Relaxed structures from a DFT study of an N vacancy near the interface of SiO2 on Si3N4

They can include metastable forms and reference structures, such as a clean host or a free molecule. Learned potentials proposed many of the starting structures, and made any amorphous part.

A periodic cell (H11N80O75Si97, charge -3), relaxed in HSE06:
263
Lattice="11.3 0 0 0 11.3 0 0.0291 0.0511 25.4063" pbc="T T T"
Si 1.004 7.942 0.014
Si 6.824 8.628 0.234
O 6.242 10.141 0.156
O 8.991 5.894 0.339
Si 3.18 9.711 0.344
N 1.745 6.465 0.354
N 10.672 7.867 0.441
O 10.433 10.588 0.397
O 4.99 5.878 0.733
Si 9.58 2.22 0.775
N 4.151 8.333 0.792
N 1.638 9.262 0.916
O 11.032 2.928 0.958
Si 1.101 2.014 1.119
Si 6.114 4.752 1.07
N 3.734 11.121 1.127
N 8.247 3.07 1.339
Si 3.445 3.816 1.334
Si 5.463 10.884 1.337
Si 9.967 6.604 1.429
N 6.24 1.001 1.674
O 2.522 2.53 1.687
N 5.055 3.479 1.701
N 6.589 7.94 1.788
N 9.229 0.866 1.937
N 11.163 5.491 2.003
Si 1.476 6.12 1.983
Si 10.582 11.121 1.971
Si 7.728 1.583 2.172
N 0.622 0.89 2.287
N 2.677 4.953 2.325
N 7.08 5.267 2.4
Si 4.991 8.364 2.365
Si 1.274 9.182 2.637
Si 5.466 2.134 2.752
N 5.141 9.994 2.814
Si 7.994 3.894 2.854
Si 7.347 6.905 2.94
N 9.098 7.1 2.872
N 10.953 9.759 2.915
Si 3.704 10.982 2.947
N 1.431 7.521 3.08
H 10.231 9.065 3.065
N 7.002 2.57 3.44
H 3.559 6.793 3.353
Si 10.93 4.618 3.484
N 4.253 1.239 3.63
N 4.341 7.374 3.596
N 2.325 10.171 3.587
N 0.838 3.422 3.729
N 9.454 3.848 3.761
Si 2.343 4.217 3.844
Si 0.679 1.7 3.937
H 9.698 1.722 4.38
Si 9.592 6.752 4.546
N 6.716 7.344 4.511
N 11.097 6.002 4.628
N 10.546 1.305 4.725
N 2.374 5.636 4.725
Si 1.291 6.881 4.738
N 1.943 1.119 4.954
N 3.401 3.488 4.952
Si 3.513 1.83 5.136
N 8.383 5.579 5.103
Si 5.139 7.114 5.101
H 7.402 2.492 5.208
Si 1.839 10.703 5.234
Si 9.011 4.069 5.506
N 9.146 7.853 5.745
N 8.066 2.747 5.941
Si 7.707 6.914 5.877
N 0.356 10.347 5.937
Si 10.342 0.191 5.992
Si 3.28 4.936 5.954
N 4.848 5.577 5.974
N 8.898 10.691 5.971
N 1.765 7.654 6.2
Si 7.138 10.973 6.18
N 3.045 10.127 6.282
N 4.871 8.189 6.425
H 10.692 5.197 6.532
H 5.376 10.56 6.55
N 4.177 1.532 6.684
N 10.129 4.385 6.733
Si 3.229 8.493 6.788
Si 8.953 9.208 6.816
Si 4.164 11.151 7.094
N 7.263 9.329 7.157
N 2.255 5.098 7.344
N 6.91 6.615 7.335
Si 5.785 5.271 7.418
Si 7.524 2.452 7.543
N 10.605 0.578 7.677
N 6.129 3.573 7.656
Si 1.774 6.722 7.727
Si 6.147 8.2 7.675
Si 0.37 10.267 7.726
N 6.823 0.898 7.82
N 10.084 9.14 8.031
Si 4.796 2.52 8.104
N 1.749 0.14 8.218
N 0.63 3.022 8.238
Si 10.291 3.69 8.265
N 3.101 7.625 8.293
N 9.015 2.578 8.415
Si 0.633 1.346 8.491
Si 1.99 3.976 8.611
N 4.883 5.567 8.825
N 0.461 6.819 8.831
N 4.319 10.948 8.769
N 3.361 3.083 8.873
Si 11.295 8.513 9.014
Si 5.839 0.399 9.164
Si 9.53 1.131 9.29
Si 4.274 7.048 9.41
N 5.583 8.195 9.365
H 5.252 5.001 9.578
Si 2.754 11.015 9.56
N 5.211 1.873 9.742
N 10.243 4.72 9.656
N 11.147 1.096 9.996
N 1.752 4.811 10.128
Si 0.254 5.681 10.168
N 2.431 9.562 10.201
N 6.637 10.633 10.204
Si 3.664 2.323 10.419
H 9.645 4.316 10.366
Si 8.243 11.18 10.506
N 2.457 1.121 10.746
N 11.111 8.709 10.745
Si 5.966 9.158 10.744
N 8.554 1.601 10.798
H 8.959 7.165 10.894
N 3.892 6.512 11.019
Si 2.963 5.04 11.318
Si 0.732 0.855 11.388
Si 1.367 9.236 11.363
Si 10.129 7.634 11.648
N 3.758 3.535 11.7
N 11.245 6.285 11.8
O 7.176 8.757 11.824
N 4.66 9.124 11.937
N 8.816 10.807 12.149
Si 9.14 1.24 12.319
Si 3.828 7.663 12.29
N 0.926 10.651 12.275
N 2.123 8.043 12.482
N 10.851 1.655 12.559
O 2.265 5.411 12.757
Si 1.219 6.642 12.914
Si 7.538 9.986 12.866
O 5.71 4.747 12.953
N 6.164 11.085 12.975
Si 4.592 3.568 13.225
N 9.743 8.225 13.228
Si 4.709 10.227 13.26
H 10.209 9.119 13.361
O 8.094 1.718 13.525
O 3.319 11.032 13.49
O 5.442 2.256 13.588
Si 1.735 10.728 13.74
O 7.558 6.779 13.845
N 4.734 7.051 13.759
Si 6.597 1.182 13.853
Si 6.104 6 13.888
Si 0.163 1.895 14.09
O 1.165 3.154 14.263
Si 8.529 7.99 14.407
O 0.893 6.872 14.518
N 7.686 9.483 14.545
O 1.064 0.636 14.567
O 3.644 3.752 14.601
O 1.47 9.486 14.731
N 4.965 9.572 14.875
O 10.282 2.082 15.172
Si 4.594 7.954 15.215
O 6.313 5.219 15.315
O 6.533 0.573 15.388
Si 2.293 3.325 15.409
Si 1.575 8.047 15.417
Si 6.417 10.234 15.526
O 3.11 7.713 15.794
O 9.19 7.773 15.885
O 2.482 1.915 16.262
O 5.661 7.43 16.361
O 1.62 4.403 16.49
Si 6.397 6.02 16.699
Si 10.304 1.972 16.759
O 10.555 5.81 16.826
O 0.896 8.221 16.887
O 8.821 1.55 17.183
Si 9.361 6.835 17.178
O 6.302 10.03 17.168
Si 1.755 0.902 17.346
O 0.148 0.963 17.272
O 7.883 6.167 17.341
Si 0.266 4.677 17.372
O 10.642 3.369 17.459
O 2.029 10.578 17.491
O 5.56 5.137 17.732
Si 1.277 9.249 18.082
O 4.746 2.808 18.41
Si 5.922 10.787 18.544
Si 8.042 1.805 18.554
O 7.346 3.268 18.61
O 9.723 7.55 18.612
O 4.462 0.175 18.711
O 6.897 0.731 18.733
O 2.326 1.557 18.725
Si 5.869 3.929 18.731
O 11.163 9.71 18.746
O 0.595 5.064 18.898
Si 3.886 1.636 19.124
O 2.129 8.401 19.212
Si 10.032 8.858 19.529
O 9.105 1.505 19.727
O 8.611 9.585 19.762
O 6.09 9.831 19.858
O 5.779 4.638 20.174
O 3.83 6.54 20.222
Si 0.745 4.944 20.492
Si 2.505 7.457 20.49
O 3.932 2.072 20.684
O 1.853 3.788 20.726
Si 7.396 9.827 20.819
O 1.311 6.419 20.916
Si 4.844 5.592 21.08
O 10.616 8.744 21.058
Si 8.986 0.976 21.248
O 10.663 4.512 21.281
Si 3.135 3.206 21.519
O 7.682 11.306 21.477
O 10.252 0.052 21.621
O 2.862 8.424 21.751
O 4.016 4.498 21.947
O 8.96 2.386 22.047
O 5.777 6.529 21.975
O 7.263 8.69 21.968
Si 10.844 9.947 22.157
O 1.123 10.248 22.366
Si 10.045 3.532 22.465
O 2.644 2.446 22.833
Si 6.795 7.401 22.87
O 11.282 2.662 23.004
Si 2.172 9.186 22.995
O 8.064 6.472 23.268
O 10.141 9.489 23.528
Si 1.394 2.927 23.716
O 9.318 4.33 23.665
O 1.422 4.609 23.743
O 1.241 8.15 23.821
O 3.631 6.524 24.002
O 3.186 9.825 24.087
Si 8.313 5.347 24.432
N 6.072 7.795 24.363
Si 2.493 5.498 24.603
H 9.478 1.773 24.809
O 1.461 1.885 24.949
O 6.914 4.722 24.995
Si 4.678 7.146 25.12
Si 9.923 9.278 25.123
O 3.295 4.216 25.187
O 8.388 8.9 25.29

A periodic cell (H11N80O75Si97, charge -3), relaxed in HSE06:
263
Lattice="11.3 0 0 0 11.3 0 0.0291 0.0511 25.4063" pbc="T T T"
Si 1.058 7.915 0.017
O 6.323 10.114 0.142
Si 6.887 8.595 0.259
Si 3.239 9.698 0.332
O 10.522 10.558 0.314
O 9.024 5.903 0.368
N 1.799 6.443 0.371
N 10.731 7.839 0.455
Si 9.647 2.234 0.7
O 5.031 5.884 0.772
N 4.218 8.335 0.811
O 11.112 2.913 0.902
N 1.704 9.234 0.905
Si 1.184 1.994 1.036
Si 6.164 4.765 1.094
N 3.807 11.114 1.094
N 8.335 3.088 1.322
Si 3.505 3.813 1.33
Si 5.537 10.882 1.296
Si 10.018 6.594 1.459
N 6.3 1.012 1.612
O 2.586 2.515 1.643
N 5.116 3.483 1.711
N 9.282 0.844 1.8
N 6.655 7.923 1.829
Si 10.649 11.11 1.882
N 11.205 5.467 2.024
Si 1.524 6.095 1.999
Si 7.8 1.582 2.092
N 0.723 0.843 2.169
N 2.73 4.932 2.337
N 7.132 5.256 2.437
Si 5.06 8.375 2.383
Si 1.335 9.161 2.614
Si 5.536 2.122 2.727
N 11.015 9.756 2.841
N 5.234 10.016 2.793
Si 8.055 3.873 2.852
N 9.163 7.079 2.934
Si 3.79 10.992 2.905
Si 7.41 6.893 2.996
N 1.469 7.503 3.099
H 10.295 9.088 3.083
N 7.085 2.521 3.41
H 3.622 6.842 3.425
Si 10.983 4.578 3.499
N 2.439 10.132 3.532
N 4.329 1.237 3.616
N 4.422 7.411 3.648
N 0.894 3.382 3.707
Si 0.754 1.651 3.807
N 9.494 3.817 3.794
Si 2.397 4.195 3.855
H 9.811 1.935 4.153
N 10.509 1.238 4.373
Si 9.651 6.665 4.6
N 6.812 7.368 4.588
N 2.416 5.615 4.735
N 11.159 5.935 4.659
Si 1.336 6.857 4.759
N 1.995 1.095 4.858
N 3.443 3.474 4.977
Si 3.551 1.81 5.138
N 8.389 5.531 5.115
Si 1.938 10.684 5.131
Si 5.215 7.136 5.155
H 7.382 2.434 5.253
Si 8.988 4.009 5.538
N 0.38 10.35 5.635
Si 10.304 0.197 5.66
N 9.002 10.441 5.806
N 9.306 7.681 5.927
N 8.037 2.684 5.991
Si 3.295 4.917 5.988
N 4.844 5.617 6.014
Si 7.778 6.857 5.967
Si 7.268 10.523 6.002
N 1.823 7.632 6.23
N 3.047 10.12 6.32
H 10.748 5.051 6.528
N 4.975 8.22 6.492
N 4.139 1.475 6.683
N 10.089 4.324 6.765
Si 3.297 8.479 6.813
H 5.439 10.499 6.842
Si 9.242 9.105 6.892
N 10.575 0.703 7.24
N 7.506 9.182 7.242
Si 4.178 11.138 7.169
Si 0.308 10.592 7.348
N 2.232 5.066 7.374
N 6.942 6.552 7.4
Si 5.759 5.26 7.461
Si 7.426 2.465 7.609
N 6.078 3.602 7.683
Si 1.806 6.702 7.77
Si 6.247 8.145 7.769
N 10.695 9.258 7.938
N 6.417 1.151 8.027
N 1.482 0.203 8.178
Si 4.885 2.398 8.207
N 0.5 3.035 8.341
Si 10.175 3.725 8.347
N 3.13 7.641 8.329
Si 0.238 1.375 8.478
N 8.875 2.628 8.53
Si 1.94 3.904 8.636
N 3.31 2.989 8.874
N 4.843 5.533 8.856
N 0.534 6.9 8.931
N 4.086 10.954 8.877
Si 0.195 8.576 9.29
Si 5.677 0.414 9.403
Si 4.289 7.01 9.444
N 5.61 8.14 9.412
Si 2.461 11.031 9.492
H 5.179 4.925 9.591
N 10.147 4.817 9.677
Si 9.004 1.564 9.928
N 1.641 9.531 9.863
N 10.823 1.077 10.005
N 5.069 1.857 10.003
N 1.69 4.785 10.141
Si 0.208 5.684 10.207
N 6.561 10.591 10.211
Si 8.429 10.599 10.189
H 9.588 4.372 10.417
Si 3.495 2.281 10.47
N 2.236 1.043 10.711
Si 5.919 9.163 10.785
N 10.896 8.625 10.88
N 3.827 6.507 11.032
H 8.756 6.976 11.063
N 8.595 2.477 11.251
Si 2.883 5.029 11.341
Si 0.494 0.854 11.378
Si 1.125 9.207 11.458
Si 9.935 7.514 11.741
N 3.596 3.506 11.756
N 11.156 6.238 11.85
N 4.495 9.175 11.871
O 7.05 8.817 11.953
N 8.699 11.018 12.071
Si 3.749 7.672 12.29
N 0.865 10.65 12.288
Si 8.981 1.414 12.434
N 2.027 8.046 12.42
N 10.807 1.617 12.63
O 2.21 5.45 12.777
Si 7.475 10.162 12.833
O 5.588 4.794 12.914
Si 1.133 6.643 12.924
N 6.044 11.164 12.999
Si 4.499 3.601 13.243
Si 4.627 10.261 13.249
N 9.633 8.229 13.271
H 10.068 9.148 13.301
O 3.246 11.084 13.474
O 5.361 2.325 13.657
N 4.638 7.081 13.744
O 8.016 1.652 13.788
Si 1.679 10.754 13.76
Si 6.012 6.022 13.87
O 7.434 6.852 13.884
Si 6.473 1.221 13.95
Si 0.148 1.9 14.117
O 1.178 3.14 14.239
Si 8.395 8.083 14.429
O 0.84 6.9 14.524
N 7.617 9.605 14.542
O 1.008 0.618 14.639
O 3.593 3.84 14.642
O 1.483 9.472 14.71
N 4.878 9.574 14.857
O 10.298 2.177 15.214
Si 4.522 7.964 15.212
O 6.23 5.215 15.283
Si 2.25 3.363 15.421
Si 1.533 8.054 15.435
O 6.31 0.598 15.471
Si 6.315 10.259 15.535
O 3.056 7.692 15.827
O 9.061 7.844 15.91
O 2.452 1.958 16.28
O 5.606 7.429 16.336
O 1.525 4.425 16.484
Si 6.34 6.015 16.666
Si 10.272 2.024 16.791
O 10.483 5.856 16.805
O 0.843 8.255 16.891
O 8.796 1.548 17.186
Si 9.279 6.87 17.164
O 6.226 9.997 17.178
O 0.121 1.027 17.319
O 7.821 6.159 17.321
Si 1.725 0.939 17.353
Si 0.184 4.722 17.374
O 10.556 3.421 17.525
O 1.988 10.611 17.48
O 5.516 5.13 17.708
Si 1.244 9.283 18.078
O 4.738 2.802 18.37
Si 8.015 1.793 18.555
O 7.323 3.259 18.613
O 9.655 7.577 18.604
Si 5.891 10.772 18.551
O 4.438 0.169 18.73
O 6.88 0.708 18.728
O 2.316 1.567 18.737
Si 5.85 3.929 18.706
O 11.129 9.735 18.742
O 0.549 5.141 18.887
Si 3.881 1.644 19.106
O 2.113 8.437 19.201
Si 10 8.875 19.517
O 9.077 1.499 19.735
O 8.595 9.62 19.782
O 6.07 9.834 19.882
O 5.767 4.656 20.146
O 3.854 6.594 20.2
Si 0.742 4.984 20.471
Si 2.515 7.491 20.469
O 3.958 2.12 20.653
O 1.855 3.826 20.676
Si 7.379 9.848 20.837
O 1.333 6.445 20.909
O 10.612 8.741 21.034
Si 4.857 5.629 21.054
Si 8.977 0.982 21.259
O 10.673 4.544 21.283
Si 3.146 3.253 21.465
O 7.663 11.326 21.502
O 10.233 11.342 21.647
O 2.876 8.448 21.737
O 4.005 4.551 21.918
O 8.98 2.401 22.05
O 5.808 6.534 21.97
O 7.271 8.705 21.988
Si 10.836 9.927 22.147
O 1.113 10.234 22.386
Si 10.063 3.552 22.457
O 2.669 2.474 22.771
Si 6.825 7.399 22.873
O 11.309 2.686 22.982
Si 2.186 9.183 22.992
O 8.102 6.476 23.274
O 10.139 9.407 23.501
Si 1.431 2.941 23.668
O 9.355 4.342 23.68
O 1.473 4.616 23.744
O 1.283 8.123 23.824
O 3.683 6.53 24.019
O 3.22 9.809 24.078
Si 8.354 5.362 24.448
N 6.127 7.769 24.388
Si 2.55 5.492 24.605
H 9.522 1.836 24.723
O 1.539 1.873 24.874
O 6.955 4.739 25.018
Si 4.728 7.139 25.141
Si 9.977 9.233 25.103
O 3.366 4.219 25.184
O 8.453 8.859 25.34

A periodic cell (H11N80O75Si97, charge +2, net moment 1 μB), relaxed in HSE06:
263
Lattice="11.3 0 0 0 11.3 0 0.0291 0.0511 25.4063" pbc="T T T"
O 6.295 10.13 0.151
Si 6.863 8.613 0.252
Si 3.208 9.706 0.308
O 10.505 10.573 0.341
O 8.984 5.896 0.382
N 1.78 6.445 0.354
N 10.711 7.855 0.456
Si 9.63 2.234 0.707
O 4.995 5.908 0.811
N 4.188 8.349 0.819
N 1.673 9.239 0.889
O 11.083 2.922 0.961
Si 1.159 2.006 1.072
Si 6.123 4.779 1.096
N 3.768 11.123 1.098
N 8.297 3.074 1.318
Si 3.48 3.818 1.344
Si 5.502 10.893 1.293
Si 10.001 6.599 1.416
N 6.265 1.015 1.646
O 2.55 2.536 1.714
N 5.087 3.497 1.751
N 6.62 7.948 1.841
N 9.267 0.854 1.854
Si 10.623 11.111 1.892
N 11.195 5.49 2.021
Si 1.516 6.113 1.974
Si 7.775 1.572 2.094
N 0.685 0.863 2.23
N 2.719 4.957 2.356
N 7.108 5.258 2.45
Si 5.023 8.399 2.373
Si 1.293 9.167 2.576
Si 5.517 2.137 2.738
Si 8.031 3.869 2.822
N 5.194 10.034 2.814
Si 7.387 6.9 2.946
N 9.142 7.082 2.916
H 10.265 9.038 2.934
N 10.977 9.758 2.874
Si 3.746 10.995 2.884
N 1.459 7.52 3.096
N 7.074 2.521 3.442
Si 10.979 4.591 3.463
H 3.616 6.858 3.456
N 2.373 10.157 3.522
N 4.299 1.24 3.647
N 4.386 7.464 3.689
Si 0.719 1.679 3.82
N 0.879 3.406 3.759
N 9.495 3.814 3.762
Si 2.381 4.221 3.854
H 9.741 1.869 4.053
N 10.47 1.292 4.444
Si 9.647 6.677 4.535
N 6.811 7.327 4.587
N 11.15 5.959 4.673
Si 1.327 6.886 4.729
N 2.403 5.64 4.755
N 1.946 1.113 4.925
N 3.42 3.495 5.014
Si 3.514 1.832 5.1
N 8.447 5.504 5.142
Si 5.223 7.167 5.145
Si 1.874 10.69 5.087
H 7.425 2.447 5.191
Si 9.055 3.979 5.478
Si 10.259 0.282 5.723
N 0.294 10.388 5.668
Si 7.769 6.791 5.911
N 9.238 7.74 5.855
N 8.062 2.675 5.973
Si 3.281 4.947 5.977
N 4.835 5.644 6.045
N 8.872 10.63 6.147
N 1.838 7.66 6.237
N 3.035 10.105 6.254
H 10.837 4.953 6.451
N 5.052 8.253 6.546
H 5.539 10.633 6.475
N 4.172 1.494 6.698
N 10.163 4.247 6.727
Si 3.337 8.481 6.799
Si 9.266 9.052 6.867
Si 4.232 11.095 6.968
N 10.586 0.777 7.323
N 2.233 5.106 7.393
Si 5.771 5.248 7.433
N 6.994 6.529 7.394
Si 0.291 10.604 7.358
Si 7.448 2.512 7.545
Si 7.853 10.887 7.495
N 6.031 3.51 7.659
N 7.676 9.192 7.737
Si 1.827 6.744 7.753
Si 6.312 8.101 7.809
N 6.819 0.856 7.954
N 10.664 9.287 7.972
N 1.54 0.201 8.115
Si 4.646 2.513 8.095
Si 10.204 3.758 8.33
N 3.172 7.644 8.335
Si 0.378 1.416 8.444
N 0.518 3.075 8.43
N 8.856 2.688 8.569
Si 1.918 4.007 8.659
N 4.164 10.802 8.695
N 3.249 3.058 8.896
N 4.901 5.496 8.862
N 0.567 6.924 8.946
Si 5.619 0.304 9.221
Si 0.2 8.572 9.272
Si 4.317 6.979 9.434
N 5.674 8.081 9.431
Si 2.52 10.962 9.386
Si 9.168 1.289 9.534
H 5.289 4.946 9.618
N 5.056 1.786 9.729
N 10.195 4.854 9.659
N 1.64 9.529 9.817
N 10.836 0.992 9.933
N 1.71 4.82 10.185
H 9.371 4.808 10.239
Si 0.255 5.722 10.222
N 6.539 10.587 10.205
Si 3.512 2.266 10.424
N 2.28 1.004 10.601
Si 6.045 9.043 10.779
N 8.217 1.516 10.948
N 10.864 8.656 10.872
N 3.89 6.479 11.032
H 8.804 6.931 11.05
Si 0.556 0.824 11.313
Si 7.302 0.132 11.449
Si 2.943 5.014 11.36
Si 1.148 9.209 11.421
N 3.628 3.433 11.732
Si 9.99 7.469 11.714
O 7.307 8.746 11.824
N 4.689 9.117 11.844
N 11.212 6.266 11.883
N 0.859 10.662 12.22
Si 3.836 7.664 12.275
N 8.74 10.911 12.34
Si 9.141 1.306 12.441
N 2.103 8.081 12.355
N 10.814 1.733 12.488
N 6.114 0.104 12.724
O 2.272 5.459 12.792
Si 1.23 6.684 12.934
O 5.479 4.745 12.976
Si 8.183 9.51 12.991
Si 4.811 10.308 13.118
O 3.363 10.997 13.218
Si 4.423 3.523 13.318
N 9.461 8.228 13.262
O 8.056 1.926 13.519
Si 1.813 10.822 13.621
N 4.672 7.112 13.738
H 10.263 8.689 13.7
O 5.385 2.341 13.807
Si 6.587 1.304 13.898
O 7.435 6.644 13.944
Si 5.918 5.934 13.966
Si 0.159 1.948 14.065
O 1.4 0.939 14.191
O 0.848 3.346 14.446
O 0.85 7.084 14.467
O 3.416 3.704 14.598
N 7.673 9.364 14.626
Si 8.343 7.787 14.653
O 1.442 9.662 14.668
N 5.037 9.672 14.722
O 10.298 1.556 15.106
Si 4.59 8.077 15.163
O 6.646 0.529 15.307
O 6.056 5.179 15.391
Si 1.555 8.233 15.419
Si 2.103 3.378 15.516
Si 6.432 10.236 15.553
O 3.101 7.926 15.728
O 9.228 7.702 15.957
O 2.23 1.956 16.332
O 5.664 7.498 16.27
O 1.642 4.543 16.573
Si 10.248 1.847 16.704
Si 6.273 6.039 16.748
O 0.85 8.33 16.846
O 10.529 5.826 16.911
O 10.646 3.352 17.009
O 8.743 1.6 17.152
O 6.215 10.054 17.151
O 7.8 6.16 17.283
Si 9.311 6.777 17.306
O 0.04 0.93 17.443
Si 0.213 4.642 17.378
Si 1.651 0.929 17.498
O 1.973 10.615 17.549
O 5.454 5.244 17.838
Si 1.232 9.273 18.131
O 4.685 2.85 18.378
Si 7.984 1.851 18.55
O 7.276 3.312 18.56
Si 5.87 10.815 18.57
O 4.416 0.21 18.701
O 6.856 0.751 18.682
O 9.632 7.51 18.705
O 2.291 1.596 18.816
Si 5.8 3.962 18.765
O 11.097 9.671 18.76
O 0.395 4.792 18.947
Si 3.871 1.675 19.152
O 2.111 8.376 19.172
Si 9.978 8.846 19.589
O 9.041 1.558 19.723
O 8.566 9.587 19.78
O 6.054 9.846 19.857
O 5.75 4.616 20.226
O 3.818 6.528 20.235
Si 0.702 4.88 20.523
Si 2.477 7.427 20.463
O 3.991 2.12 20.695
O 1.861 3.785 20.761
O 1.259 6.39 20.797
Si 7.354 9.844 20.841
Si 4.828 5.6 21.122
O 10.596 8.735 21.086
Si 8.949 0.991 21.245
O 10.648 4.505 21.366
Si 3.158 3.219 21.543
O 7.638 11.331 21.466
O 10.212 0.047 21.598
O 2.806 8.406 21.719
O 3.998 4.525 22.009
O 5.775 6.539 21.999
O 7.239 8.709 21.993
O 8.946 2.378 22.079
Si 10.818 9.96 22.16
O 1.096 10.257 22.392
Si 10.029 3.51 22.519
O 2.662 2.413 22.824
Si 6.806 7.4 22.88
Si 2.154 9.179 22.97
O 11.272 2.639 23.051
O 8.079 6.472 23.286
O 10.104 9.464 23.517
Si 1.412 2.902 23.692
O 9.315 4.3 23.74
O 1.461 4.582 23.756
O 1.241 8.125 23.803
O 3.668 6.525 24.026
O 3.199 9.788 24.065
Si 8.316 5.352 24.449
N 6.111 7.772 24.405
Si 2.537 5.476 24.591
H 9.526 1.792 24.747
O 1.524 1.862 24.931
O 6.912 4.746 25.038
Si 4.705 7.144 25.143
Si 9.951 9.257 25.105
O 3.353 4.217 25.206
Si 1.062 7.965 25.393
O 8.438 8.877 25.391
